Relaxed point defects in RbKSn2O3 (P213)

Each is one defect in a periodic cell, named by the atoms that it adds and removes. Nearby atoms may have rearranged, and its site needn't be the most stable one. Unless it was free, the lattice is the bulk crystal's, which may come from another functional.

One O vacancy (K8O23Rb8Sn16, charge +2), loosely relaxed in r2SCAN+rVV10:
55
Lattice="8.44 8.44 0 8.44 0 -8.44 0 8.44 -8.44" pbc="T T T"
Sn 8.565 8.546 -16.789
Rb 10.555 10.56 -14.769
Rb 14.779 14.786 -14.765
O 8.31 8.51 -14.742
Sn 16.796 12.722 -12.751
O 12.586 14.766 -12.766
Sn 8.531 8.362 -12.696
O 14.749 12.563 -12.716
O 8.411 6.328 -12.557
Sn 12.607 8.354 -12.584
O 10.565 8.559 -12.628
Sn 12.705 12.712 -12.605
Sn 12.588 16.798 -12.557
K 6.224 6.206 -10.653
Rb 10.602 6.261 -10.609
K 10.723 10.54 -10.563
Rb 6.272 10.603 -10.58
O 12.579 12.621 -10.556
O 4.315 8.394 -10.53
O 12.754 8.383 -10.532
Rb 14.742 10.593 -10.524
Rb 10.615 14.712 -10.485
Sn 8.518 8.496 -8.71
O 8.512 2.136 -8.555
O 6.351 4.311 -8.46
Sn 4.194 8.51 -8.48
Sn 12.604 8.48 -8.502
Sn 4.297 12.603 -8.528
Sn 12.745 12.575 -8.509
O 6.35 12.774 -8.478
Sn 8.401 4.186 -8.392
O 10.484 8.325 -8.42
O 8.362 10.447 -8.378
Sn 8.376 12.566 -8.381
O 2.151 8.306 -8.348
O 12.663 10.519 -8.346
O 4.246 10.559 -8.337
K 6.402 2.176 -6.42
K 6.286 10.724 -6.406
O 8.542 12.686 -6.359
O 8.575 4.324 -6.344
Rb 6.319 6.307 -6.331
K 10.569 6.317 -6.281
K 2.054 6.385 -6.255
Rb 10.552 10.559 -6.334
O 4.189 6.311 -4.352
O 6.33 4.126 -4.296
Sn 8.364 4.298 -4.319
Sn 4.276 4.263 -4.187
O 8.39 6.404 -4.188
O 10.486 8.573 -4.128
Sn 8.517 8.369 -3.973
K 6.192 6.201 -2.17
O 4.151 4.183 -2.136
K 2.246 2.102 -1.988

One Sn vacancy (K8O24Rb8Sn15, charge -2), relaxed in r2SCAN+rVV10:
55
Lattice="8.44 8.44 0 8.44 0 -8.44 0 8.44 -8.44" pbc="T T T"
Sn 8.498 8.498 -16.813
O 8.333 8.488 -14.766
Rb 10.559 10.565 -14.757
Rb 14.711 14.586 -14.608
O 12.538 15.09 -12.991
O 15.067 12.331 -12.779
Sn 8.47 8.366 -12.714
O 8.458 6.344 -12.575
Sn 12.577 8.379 -12.57
O 10.531 8.587 -12.621
K 5.797 5.803 -11.08
Rb 10.717 14.706 -10.73
Rb 10.541 6.34 -10.552
Rb 14.59 10.707 -10.605
O 12.743 8.407 -10.528
O 4.299 8.453 -10.528
Rb 6.323 10.543 -10.534
K 10.683 10.492 -10.446
O 12.341 12.526 -10.251
O 8.485 2.109 -8.553
O 8.516 10.565 -8.586
Sn 12.633 8.413 -8.46
Sn 4.165 8.477 -8.509
Sn 4.313 12.583 -8.507
Sn 8.43 12.634 -8.46
O 6.359 12.757 -8.492
Sn 8.372 4.166 -8.398
O 6.349 4.3 -8.427
O 2.109 8.327 -8.387
O 10.566 8.292 -8.36
Sn 8.518 8.516 -8.352
Sn 4.264 4.078 -8.326
O 4.253 10.538 -8.288
O 12.765 10.417 -8.146
O 8.709 12.766 -6.455
K 6.433 2.168 -6.382
K 6.438 10.683 -6.383
O 8.582 4.254 -6.339
Rb 6.347 6.326 -6.337
K 2.051 6.433 -6.261
O 8.309 8.516 -6.307
Rb 10.529 10.535 -6.344
K 10.493 6.439 -6.191
Sn 0.112 4.26 -4.357
O 6.325 4.139 -4.253
Sn 8.365 4.305 -4.298
O 4.207 6.339 -4.306
Sn 4.079 0.131 -4.166
Sn 4.26 4.271 -4.172
Sn 8.41 8.421 -4.244
O 8.404 6.35 -4.122
O 10.415 8.724 -4.103
K 6.248 6.263 -2.19
O 4.122 4.189 -2.106
K 2.17 2.057 -2

One interstitial O atom (K8O25Rb8Sn16, charge -2), loosely relaxed in r2SCAN+rVV10:
57
Lattice="8.44 8.44 0 8.44 0 -8.44 0 8.44 -8.44" pbc="T T T"
Sn 8.467 8.5 -16.797
Rb 10.58 10.508 -14.83
Rb 14.723 14.777 -14.829
O 8.326 8.489 -14.746
O 12.573 14.746 -12.868
Sn 8.48 8.406 -12.703
O 14.735 12.559 -12.721
Sn 16.786 12.743 -12.746
Sn 12.584 8.372 -12.563
O 10.531 8.56 -12.627
Sn 12.678 12.706 -12.623
Sn 12.564 16.785 -12.601
O 8.385 6.352 -12.541
K 6.248 6.252 -10.655
O 4.305 8.284 -10.567
O 12.559 12.745 -10.585
Rb 10.498 14.764 -10.593
Rb 10.597 6.355 -10.505
O 12.747 8.497 -10.542
Rb 6.244 10.536 -10.484
Rb 14.694 10.594 -10.479
K 10.703 10.482 -10.382
O 8.468 2.119 -8.558
Sn 4.272 4.307 -8.515
O 6.368 4.398 -8.502
O 12.63 6.31 -8.471
Sn 4.163 8.31 -8.492
O 8.469 10.564 -8.549
Sn 8.409 4.18 -8.389
O 2.067 8.262 -8.413
O 10.573 8.412 -8.391
Sn 12.679 8.417 -8.437
Sn 8.544 8.519 -8.361
Sn 8.337 12.611 -8.394
O 6.305 12.677 -8.439
O 4.375 10.284 -8.315
O 12.564 10.769 -8.339
K 6.311 2.189 -6.488
K 6.347 10.624 -6.454
K 10.574 6.371 -6.409
Rb 10.553 10.542 -6.373
O 8.537 4.26 -6.338
Rb 6.33 6.312 -6.297
O 8.309 8.476 -6.317
O 8.558 12.729 -6.346
K 2.027 6.418 -6.238
O 6.283 4.063 -4.297
Sn 8.33 4.292 -4.298
O 4.163 6.309 -4.287
Sn 8.463 8.393 -4.273
O 10.513 8.548 -4.167
Sn 4.232 4.245 -4.139
O 8.33 6.344 -4.096
O 4.096 4.089 -2.114
K 6.111 6.226 -2.064
K 2.261 1.982 -1.931
Sn 4.2 4.211 -0.01

One interstitial O atom (K8O25Rb8Sn16, charge -1, atomic moments summing to 0.7 μB), loosely relaxed in r2SCAN+rVV10:
57
Lattice="8.44 8.44 0 8.44 0 -8.44 0 8.44 -8.44" pbc="T T T"
Sn 8.477 8.51 -16.794
Rb 10.547 10.54 -14.805
Rb 14.728 14.774 -14.806
O 8.325 8.49 -14.748
O 12.588 14.752 -12.793
Sn 8.48 8.392 -12.704
O 14.74 12.553 -12.712
Sn 16.789 12.74 -12.742
Sn 12.578 8.366 -12.582
O 10.53 8.555 -12.635
Sn 12.69 12.71 -12.617
Sn 12.564 16.792 -12.581
O 8.389 6.344 -12.537
K 6.236 6.25 -10.639
O 12.742 8.465 -10.55
O 12.549 12.67 -10.574
Rb 10.52 14.767 -10.57
Rb 10.579 6.34 -10.515
O 4.308 8.342 -10.54
Rb 6.28 10.542 -10.522
Rb 14.721 10.571 -10.518
K 10.658 10.47 -10.434
O 8.466 2.121 -8.552
O 8.472 10.565 -8.552
O 6.351 4.365 -8.498
Sn 4.15 8.425 -8.483
Sn 12.626 8.435 -8.486
Sn 4.251 12.611 -8.518
Sn 12.725 12.633 -8.52
O 6.311 12.682 -8.457
Sn 8.399 4.177 -8.391
O 2.083 8.296 -8.405
O 10.561 8.407 -8.405
Sn 8.527 8.52 -8.363
Sn 8.349 12.609 -8.388
O 12.604 6.287 -8.323
O 4.331 10.439 -8.325
O 12.602 10.621 -8.348
K 6.354 2.171 -6.447
K 10.552 6.383 -6.36
Rb 10.542 10.541 -6.358
K 6.373 10.628 -6.434
O 8.536 4.272 -6.344
Rb 6.329 6.326 -6.32
O 8.321 8.482 -6.319
O 8.547 12.716 -6.343
K 2.018 6.412 -6.244
O 6.291 4.074 -4.299
Sn 8.336 4.306 -4.303
O 4.169 6.311 -4.302
Sn 8.468 8.393 -4.273
Sn 4.244 4.253 -4.172
O 10.518 8.546 -4.167
O 8.333 6.35 -4.089
O 4.095 4.104 -2.136
K 6.143 6.247 -2.088
K 2.201 2.011 -1.998

One interstitial Rb atom (K8O24Rb9Sn16, charge +1), loosely relaxed in r2SCAN+rVV10:
57
Lattice="8.44 8.44 0 8.44 0 -8.44 0 8.44 -8.44" pbc="T T T"
Sn 8.536 8.456 -16.702
O 8.348 8.451 -14.656
Rb 10.408 10.531 -14.686
Rb 14.772 14.689 -14.682
O 12.723 14.726 -12.673
Sn 8.181 8.336 -12.605
O 14.741 12.419 -12.648
Sn 12.703 12.665 -12.597
Sn 16.783 12.673 -12.609
O 8.311 6.286 -12.47
Sn 4.389 8.337 -12.522
Sn 12.081 8.5 -12.477
O 10.128 8.698 -12.141
K 6.224 6.173 -10.594
O 12.497 12.494 -10.565
O 4.32 8.4 -10.468
O 12.748 8.355 -10.534
Rb 14.784 10.449 -10.53
Rb 6.283 10.614 -10.456
Rb 10.649 14.727 -10.48
Rb 10.445 6.316 -10.432
K 10.482 10.574 -10.288
O 6.403 4.173 -8.642
Sn 12.78 12.477 -8.555
O 8.531 2.043 -8.498
Sn 12.585 8.431 -8.468
Sn 8.456 4.069 -8.396
Sn 4.156 8.475 -8.416
O 8.444 10.505 -8.442
Sn 4.207 12.539 -8.374
O 2.126 8.228 -8.305
O 10.549 8.326 -8.27
O 4.13 10.514 -8.272
O 12.74 10.459 -8.286
Sn 8.508 8.479 -8.214
Sn 8.345 12.525 -8.213
O 6.274 12.594 -8.19
Rb 6.349 6.131 -6.799
K 6.427 2.164 -6.385
O 8.451 4.271 -6.328
K 6.331 10.571 -6.315
Rb 10.656 10.608 -6.319
K 1.904 6.335 -6.22
K 10.571 6.373 -6.191
O 8.242 8.467 -6.156
O 8.585 12.612 -6.201
O 10.842 8.593 -4.386
Sn 8.316 4.393 -4.275
O 3.804 6.418 -4.312
O 6.258 4.63 -4.208
K 6.242 7.302 -4.236
Sn 8.873 8.503 -4.188
Sn 4.203 4.391 -4.068
O 8.67 6.416 -4.048
K 2.277 2.01 -1.985
O 4.155 4.25 -2.002
Rb 6.333 6.151 -1.59

One interstitial K atom (K9O24Rb8Sn16, charge +1), relaxed in r2SCAN+rVV10:
57
Lattice="8.44 8.44 0 8.44 0 -8.44 0 8.44 -8.44" pbc="T T T"
Sn 8.553 8.51 -16.722
O 8.371 8.501 -14.674
Rb 10.554 10.484 -14.747
Rb 14.817 14.757 -14.441
O 12.574 14.735 -12.772
Sn 8.377 4.269 -12.613
Sn 8.45 8.395 -12.617
O 14.761 12.551 -12.579
Sn 12.696 12.691 -12.567
Sn 12.623 16.786 -12.576
O 8.411 6.332 -12.456
Sn 12.483 8.374 -12.481
O 10.48 8.615 -12.434
K 6.236 6.244 -10.588
Rb 10.502 14.754 -10.566
Rb 10.557 6.315 -10.495
O 4.281 8.368 -10.534
Rb 14.731 10.516 -10.504
Rb 6.305 10.597 -10.537
O 12.484 12.666 -10.538
O 12.854 8.227 -10.426
K 10.51 10.594 -10.445
O 8.537 2.087 -8.59
O 8.448 10.607 -8.553
Sn 8.402 4.128 -8.455
O 6.339 4.256 -8.507
Sn 4.169 8.42 -8.494
O 10.425 8.387 -8.507
Sn 12.719 12.654 -8.515
O 2.127 8.242 -8.352
Sn 8.403 8.566 -8.373
Sn 12.423 8.616 -8.404
O 4.187 10.465 -8.405
O 12.536 10.626 -8.378
Sn 4.191 12.478 -8.444
Sn 8.255 12.6 -8.232
O 6.198 12.599 -8.001
Rb 6.363 6.297 -6.466
K 6.375 2.171 -6.446
O 8.591 4.192 -6.423
K 10.492 6.381 -6.316
O 8.316 8.545 -6.331
Rb 10.514 10.601 -6.304
K 1.988 6.386 -6.213
K 6.329 10.557 -6.249
O 8.589 12.675 -6.219
O 6.29 4.146 -4.44
Sn 8.388 4.224 -4.411
O 4.057 6.309 -4.415
O 8.598 6.282 -4.319
Sn 8.586 8.369 -4.327
O 10.597 8.602 -4.243
Sn 4.24 4.259 -4.077
K 6.338 6.436 -3.194
K 2.173 1.936 -2.042
O 4.488 4.447 -2.026
K 6.041 6.47 -0.572

One interstitial Sn atom (K8O24Rb8Sn17, charge +4), loosely relaxed in r2SCAN+rVV10:
57
Lattice="8.44 8.44 0 8.44 0 -8.44 0 8.44 -8.44" pbc="T T T"
O 8.226 8.522 -14.854
Rb 10.505 10.579 -14.799
Rb 14.776 14.767 -14.789
O 10.543 8.486 -12.852
Sn 8.469 8.405 -12.835
O 8.3 6.359 -12.685
O 14.671 12.513 -12.732
Sn 16.691 12.754 -12.699
Sn 12.664 12.837 -12.625
O 12.722 14.896 -12.565
Sn 4.175 8.518 -12.399
Rb 10.552 6.321 -11.085
K 10.571 10.409 -10.703
K 6.193 6.343 -10.615
O 12.55 8.33 -10.603
Rb 6.551 10.531 -10.612
Rb 14.57 10.497 -10.627
O 12.419 12.519 -10.604
Rb 10.563 14.833 -10.45
O 4.46 8.538 -10.4
Sn 8.016 4.131 -8.606
Sn 12.602 8.34 -8.591
O 8.738 10.373 -8.573
Sn 12.47 12.428 -8.58
Sn 4.624 12.479 -8.644
O 6.591 12.822 -8.601
O 8.414 2.207 -8.537
Sn 8.483 0.12 -8.427
O 2.089 8.496 -8.429
Sn 4.133 8.525 -8.406
O 12.479 10.373 -8.389
O 6.071 4.297 -8.347
O 10.473 7.448 -8.254
Sn 8.604 12.414 -8.294
Sn 8.449 8.376 -8.206
Sn 10.45 5.389 -8.128
O 4.36 10.581 -8.147
O 8.919 4.813 -6.72
K 6.238 2.05 -6.419
K 1.996 6.397 -6.334
Rb 6.322 6.392 -6.337
K 6.425 10.554 -6.256
O 8.579 12.548 -6.281
O 8.453 8.524 -6.187
Rb 10.592 10.487 -6.168
K 10.594 6.77 -5.587
O 6.45 4.122 -4.468
Sn 8.463 4.427 -4.473
O 4.248 6.301 -4.436
Sn 4.403 4.267 -4.248
Sn 4.143 8.353 -4.246
Sn 8.455 8.487 -4.115
O 8.424 6.407 -4.018
O 10.517 8.689 -3.882
K 6.317 6.309 -2.256
O 4.214 4.225 -2.151
K 2.19 2.145 -1.967

One interstitial Sn atom (K8O24Rb8Sn17, charge +2), loosely relaxed in r2SCAN+rVV10:
57
Lattice="8.44 8.44 0 8.44 0 -8.44 0 8.44 -8.44" pbc="T T T"
Sn 8.236 8.311 -16.514
Rb 14.666 14.593 -14.675
O 8.309 8.303 -14.544
Rb 10.431 10.524 -14.423
Sn 16.782 12.681 -12.764
O 14.761 12.452 -12.637
O 12.679 14.648 -12.613
Sn 12.713 16.655 -12.568
Sn 8.469 8.288 -12.495
O 10.529 8.462 -12.482
Sn 12.597 8.538 -12.476
Sn 12.714 12.599 -12.512
O 8.374 6.255 -12.395
K 6.272 6.138 -10.572
Rb 6.294 10.576 -10.597
Rb 10.599 6.32 -10.545
O 12.863 8.448 -10.455
O 4.109 8.481 -10.487
O 12.597 12.53 -10.478
Rb 10.566 14.737 -10.521
K 10.611 10.494 -10.421
Rb 14.872 10.551 -10.441
O 8.45 10.575 -8.619
Sn 4.129 8.468 -8.472
Sn 4.329 4.127 -8.446
O 6.378 4.335 -8.374
O 1.952 8.396 -8.39
O 10.553 8.382 -8.45
Sn 8.502 8.525 -8.378
Sn 12.622 8.491 -8.43
O 3.656 10.553 -8.39
O 6.166 12.526 -8.384
Sn 8.231 12.614 -8.414
Sn 8.39 4.213 -8.271
O 12.804 10.529 -8.193
O 8.495 2.007 -8.149
Rb 10.475 10.614 -6.609
K 6.368 10.61 -6.353
O 8.475 12.76 -6.385
O 8.635 4.408 -6.289
K 10.569 6.404 -6.32
Rb 6.443 6.465 -6.331
O 8.312 8.579 -6.33
K 6.416 2.22 -6.234
K 2.045 6.397 -6.095
O 10.719 8.41 -4.541
Sn 4.506 4.544 -4.309
O 4.442 6.548 -4.31
Sn 8.666 8.459 -4.308
O 6.483 4.182 -4.188
Sn 8.495 4.426 -4.237
O 8.417 6.454 -4.042
K 2.634 2.364 -3.684
O 4.158 4.176 -2.279
K 6.312 6.36 -2.162
Sn 1.753 1.813 -0.968
Sn 4.169 4.214 -0.226

One interstitial Sn atom (K8O24Rb8Sn17, charge +3, atomic moments summing to 0.8 μB), loosely relaxed in r2SCAN+rVV10:
57
Lattice="8.44 8.44 0 8.44 0 -8.44 0 8.44 -8.44" pbc="T T T"
O 8.232 8.503 -14.851
Rb 10.499 10.601 -14.823
Rb 14.794 14.752 -14.794
O 10.549 8.5 -12.86
Sn 8.473 8.405 -12.832
O 8.307 6.359 -12.683
O 14.688 12.516 -12.72
Sn 16.718 12.745 -12.718
Sn 12.675 12.827 -12.61
O 12.738 14.895 -12.57
Sn 4.187 8.518 -12.406
Rb 10.556 6.328 -11.104
K 10.584 10.409 -10.69
K 6.201 6.341 -10.624
O 12.549 8.331 -10.608
Rb 6.531 10.537 -10.603
Rb 14.562 10.469 -10.627
O 12.481 12.528 -10.58
O 4.456 8.516 -10.406
Rb 10.587 14.828 -10.442
O 6.631 12.742 -8.674
Sn 7.963 4.11 -8.636
Sn 12.583 8.329 -8.585
O 8.744 10.386 -8.568
Sn 4.636 12.542 -8.611
O 8.371 2.177 -8.515
Sn 12.459 12.42 -8.546
Sn 8.488 0.103 -8.425
O 2.102 8.493 -8.42
Sn 4.158 8.552 -8.403
O 12.46 10.357 -8.384
O 10.488 7.535 -8.252
Sn 8.63 12.442 -8.336
O 6.038 4.23 -8.214
Sn 8.464 8.399 -8.211
O 4.34 10.605 -8.207
Sn 10.354 5.409 -8.141
O 8.833 4.79 -6.707
K 6.238 2.037 -6.405
K 2.009 6.396 -6.341
Rb 6.319 6.394 -6.344
K 6.433 10.583 -6.301
O 8.55 12.567 -6.311
O 8.45 8.546 -6.182
Rb 10.586 10.492 -6.169
K 10.6 6.761 -5.588
Sn 8.455 4.417 -4.492
O 6.441 4.131 -4.434
O 4.241 6.303 -4.446
Sn 4.391 4.263 -4.225
Sn 4.15 8.355 -4.248
Sn 8.46 8.485 -4.113
O 8.438 6.403 -4.028
O 10.526 8.678 -3.889
K 6.332 6.286 -2.256
O 4.22 4.242 -2.143
K 2.21 2.157 -1.947

One interstitial Sn atom (K8O24Rb8Sn17, charge +1, atomic moments summing to 0.5 μB), loosely relaxed in r2SCAN+rVV10:
57
Lattice="8.44 8.44 0 8.44 0 -8.44 0 8.44 -8.44" pbc="T T T"
Sn 8.309 8.366 -16.579
Rb 14.687 14.615 -14.717
O 8.276 8.3 -14.588
Rb 10.441 10.541 -14.435
Sn 16.764 12.687 -12.764
O 14.743 12.459 -12.665
O 12.643 14.637 -12.723
Sn 12.696 16.642 -12.563
Sn 8.46 8.296 -12.546
O 10.522 8.457 -12.501
Sn 12.59 8.502 -12.505
Sn 12.699 12.604 -12.515
O 8.359 6.264 -12.415
K 6.246 6.148 -10.552
Rb 6.293 10.556 -10.578
Rb 10.584 6.275 -10.546
O 4.249 8.308 -10.485
O 12.849 8.44 -10.483
O 12.599 12.603 -10.477
Rb 10.552 14.817 -10.502
K 10.625 10.483 -10.422
Rb 14.855 10.565 -10.439
O 8.461 10.567 -8.619
O 10.556 8.349 -8.461
Sn 4.189 8.427 -8.453
Sn 12.619 8.482 -8.457
O 6.251 12.638 -8.461
Sn 8.505 8.511 -8.401
O 4.059 10.484 -8.38
Sn 8.3 12.619 -8.423
Sn 12.696 12.573 -8.433
O 6.283 4.345 -8.288
Sn 8.325 4.256 -8.259
O 2.039 8.557 -8.23
O 12.729 10.523 -8.248
O 8.34 2.04 -8.145
Rb 10.473 10.572 -6.577
O 8.328 8.537 -6.358
K 6.363 10.625 -6.422
O 8.49 12.738 -6.379
K 6.376 2.193 -6.256
O 8.646 4.419 -6.273
K 10.563 6.407 -6.321
Rb 6.423 6.455 -6.3
K 2.038 6.407 -6.118
O 10.681 8.396 -4.488
Sn 4.489 4.49 -4.3
O 4.384 6.499 -4.314
Sn 8.616 8.46 -4.312
O 6.475 4.164 -4.206
Sn 8.486 4.423 -4.226
O 8.385 6.452 -4.014
K 2.575 2.331 -3.601
O 4.178 4.166 -2.277
K 6.286 6.322 -2.143
Sn 1.783 2.024 -0.815
Sn 4.206 4.159 -0.212

O in place of one Rb atom (K8O25Rb7Sn16, charge +1), loosely relaxed in r2SCAN+rVV10:
56
Lattice="8.44 8.44 0 8.44 0 -8.44 0 8.44 -8.44" pbc="T T T"
Sn 8.512 8.472 -16.792
Rb 14.652 14.748 -14.853
O 8.241 8.311 -14.78
O 14.296 12.337 -13.011
O 12.394 14.752 -12.926
Sn 8.504 8.314 -12.769
Sn 16.462 12.679 -12.81
O 10.535 8.156 -12.665
O 8.146 6.248 -12.543
O 10.472 12.321 -12.509
Sn 12.557 16.811 -12.547
Sn 12.451 12.847 -12.445
Rb 10.592 6.202 -10.661
O 12.783 8.384 -10.622
Rb 14.713 10.502 -10.586
K 6.27 6.318 -10.487
O 4.3 8.257 -10.524
Rb 6.361 10.432 -10.539
K 10.61 10.39 -10.545
O 12.583 12.675 -10.496
Rb 10.505 14.795 -10.461
O 8.367 2.064 -8.552
Sn 12.622 8.465 -8.584
O 8.504 10.542 -8.59
Sn 4.296 12.519 -8.618
O 6.336 12.742 -8.55
Sn 8.427 4.085 -8.549
O 6.374 4.324 -8.481
O 10.571 8.328 -8.536
O 4.301 10.502 -8.482
Sn 4.34 4.109 -8.438
O 2.097 8.275 -8.422
Sn 4.112 8.484 -8.45
Sn 8.542 8.504 -8.413
O 12.729 10.512 -8.371
Sn 8.365 12.582 -8.415
O 8.68 4.502 -6.554
K 10.566 6.504 -6.486
K 6.313 10.508 -6.541
K 6.5 2.085 -6.431
Rb 6.406 6.395 -6.446
O 8.446 8.452 -6.355
Rb 10.564 10.573 -6.377
O 8.448 12.647 -6.351
K 2.003 6.339 -6.295
Sn 8.626 4.496 -4.609
O 4.463 6.268 -4.373
Sn 8.514 8.455 -4.319
O 6.782 3.892 -4.159
Sn 4.604 4.239 -4.244
Sn 4.117 8.327 -4.229
O 10.536 8.676 -4.152
O 8.504 6.385 -4.048
O 4.203 4.085 -2.264
K 6.347 6.299 -2.17
K 2.176 1.99 -1.963

O in place of one Rb atom (K8O25Rb7Sn16, charge -1), loosely relaxed in r2SCAN+rVV10:
56
Lattice="8.44 8.44 0 8.44 0 -8.44 0 8.44 -8.44" pbc="T T T"
Sn 8.518 8.475 -16.827
Rb 14.756 14.75 -14.893
O 8.282 8.337 -14.806
O 14.53 12.328 -13.014
O 10.884 12.439 -12.981
Sn 8.435 8.37 -12.778
Sn 16.631 12.693 -12.794
O 12.815 14.86 -12.805
Sn 12.486 8.368 -12.663
O 8.219 6.278 -12.551
O 10.451 8.344 -12.575
Sn 4.157 8.454 -12.557
Sn 12.696 12.9 -12.512
K 10.606 10.525 -10.69
Rb 10.527 6.286 -10.605
O 12.744 8.421 -10.612
Rb 14.755 10.504 -10.609
Rb 6.345 10.576 -10.587
Rb 10.548 14.73 -10.581
K 6.306 6.371 -10.515
O 4.346 8.365 -10.528
O 12.656 12.619 -10.548
O 8.382 2.053 -8.624
O 6.415 4.349 -8.583
Sn 12.632 8.474 -8.568
O 8.509 10.518 -8.575
O 6.378 12.738 -8.571
Sn 4.384 4.127 -8.496
O 2.108 8.258 -8.491
Sn 4.131 8.493 -8.462
Sn 4.303 12.543 -8.533
Sn 8.469 4.081 -8.368
O 10.595 8.293 -8.413
Sn 8.56 8.469 -8.394
O 4.312 10.516 -8.438
O 12.754 10.526 -8.351
Sn 8.415 12.57 -8.424
K 6.369 10.492 -6.53
K 6.475 2.159 -6.406
O 8.387 4.248 -6.364
O 8.371 8.432 -6.353
Rb 10.542 10.506 -6.373
O 8.523 12.671 -6.36
Rb 6.368 6.271 -6.315
K 1.999 6.396 -6.274
K 10.489 6.237 -6.246
O 4.193 6.324 -4.385
O 6.247 4.113 -4.305
Sn 8.461 4.145 -4.34
Sn 8.501 8.287 -4.304
Sn 4.238 4.262 -4.2
O 8.488 6.241 -4.15
O 10.545 8.514 -4.164
K 6.264 6.186 -2.311
O 4.055 4.173 -2.137
K 2.167 2.011 -1.992

O in place of one Rb atom (K8O25Rb7Sn16, charge -3), loosely relaxed in r2SCAN+rVV10:
56
Lattice="8.44 8.44 0 8.44 0 -8.44 0 8.44 -8.44" pbc="T T T"
Sn 8.527 8.516 -16.789
O 8.317 8.297 -14.787
Rb 14.837 14.693 -14.733
O 14.708 12.449 -12.783
O 12.62 14.738 -12.817
Sn 8.427 8.483 -12.715
O 8.362 10.557 -12.705
Sn 8.498 12.62 -12.741
Sn 12.653 12.661 -12.67
O 8.53 6.058 -12.568
O 10.502 8.435 -12.57
Sn 12.517 8.403 -12.648
Sn 12.641 16.794 -12.583
K 6.361 6.232 -10.761
K 10.506 10.514 -10.721
Rb 10.518 14.793 -10.652
Rb 10.54 6.341 -10.613
O 12.776 8.447 -10.587
Rb 6.354 10.544 -10.639
Rb 14.765 10.565 -10.563
O 12.55 12.58 -10.602
O 4.364 8.325 -10.536
O 8.53 10.565 -8.7
O 8.401 2.11 -8.558
O 6.411 4.403 -8.607
Sn 4.302 12.567 -8.557
Sn 12.806 12.596 -8.566
O 2.118 8.302 -8.526
Sn 4.15 8.495 -8.482
Sn 12.652 8.496 -8.543
O 4.317 10.532 -8.451
Sn 8.421 12.607 -8.453
O 6.367 12.767 -8.548
Sn 8.474 4.149 -8.368
O 10.601 8.342 -8.394
Sn 8.548 8.533 -8.403
O 12.801 10.545 -8.318
K 6.362 10.617 -6.486
O 8.463 4.407 -6.368
O 8.35 8.631 -6.373
Rb 10.614 10.555 -6.41
O 8.541 12.57 -6.415
K 6.58 2.204 -6.331
Rb 6.409 6.366 -6.284
K 1.941 6.427 -6.183
K 10.389 6.425 -6.166
O 4.178 6.342 -4.375
Sn 8.509 8.584 -4.293
Sn 8.369 12.533 -4.343
O 6.37 4.242 -4.217
Sn 4.342 4.297 -4.204
O 10.606 8.639 -4.218
O 8.308 6.616 -4.119
K 6.313 6.274 -2.289
O 4.077 4.182 -2.162
K 2.195 2.019 -2.014

O in place of one Rb atom (K8O25Rb7Sn16, charge -2, atomic moments summing to 0.7 μB), loosely relaxed in r2SCAN+rVV10:
56
Lattice="8.44 8.44 0 8.44 0 -8.44 0 8.44 -8.44" pbc="T T T"
Sn 8.534 8.52 -16.842
O 8.314 8.329 -14.828
Rb 14.787 14.738 -14.783
Sn 8.507 8.464 -12.803
O 14.735 12.509 -12.778
Sn 16.799 12.696 -12.774
O 12.609 14.739 -12.815
Sn 12.668 12.67 -12.67
O 8.458 6.273 -12.579
O 10.528 8.416 -12.594
Sn 12.55 8.389 -12.644
Sn 12.625 16.79 -12.586
O 8.399 10.524 -12.537
K 6.297 6.253 -10.707
K 10.52 10.501 -10.677
Rb 10.554 6.342 -10.606
O 12.774 8.428 -10.587
Rb 6.347 10.543 -10.604
Rb 14.772 10.562 -10.592
O 12.556 12.578 -10.607
Rb 10.548 14.761 -10.626
O 4.36 8.331 -10.541
O 8.42 2.11 -8.6
O 6.406 4.382 -8.604
O 8.521 10.582 -8.607
Sn 12.801 12.582 -8.568
O 2.119 8.29 -8.53
Sn 4.148 8.504 -8.485
Sn 12.644 8.495 -8.541
Sn 4.289 12.568 -8.541
O 6.356 12.773 -8.521
Sn 8.467 4.144 -8.384
O 10.591 8.345 -8.404
Sn 8.545 8.542 -8.396
O 4.312 10.535 -8.447
Sn 8.406 12.625 -8.431
O 12.791 10.538 -8.323
K 6.376 10.626 -6.46
O 8.457 4.35 -6.369
O 8.347 8.563 -6.36
Rb 10.585 10.56 -6.38
O 8.559 12.665 -6.385
K 6.558 2.188 -6.337
Rb 6.392 6.335 -6.328
K 2.013 6.432 -6.263
K 10.431 6.382 -6.234
O 4.192 6.331 -4.384
Sn 8.45 4.217 -4.321
Sn 8.512 8.473 -4.295
O 6.361 4.208 -4.229
Sn 4.329 4.286 -4.195
O 10.586 8.605 -4.212
O 8.34 6.471 -4.146
K 6.292 6.256 -2.269
O 4.091 4.195 -2.152
K 2.201 2.03 -2.028
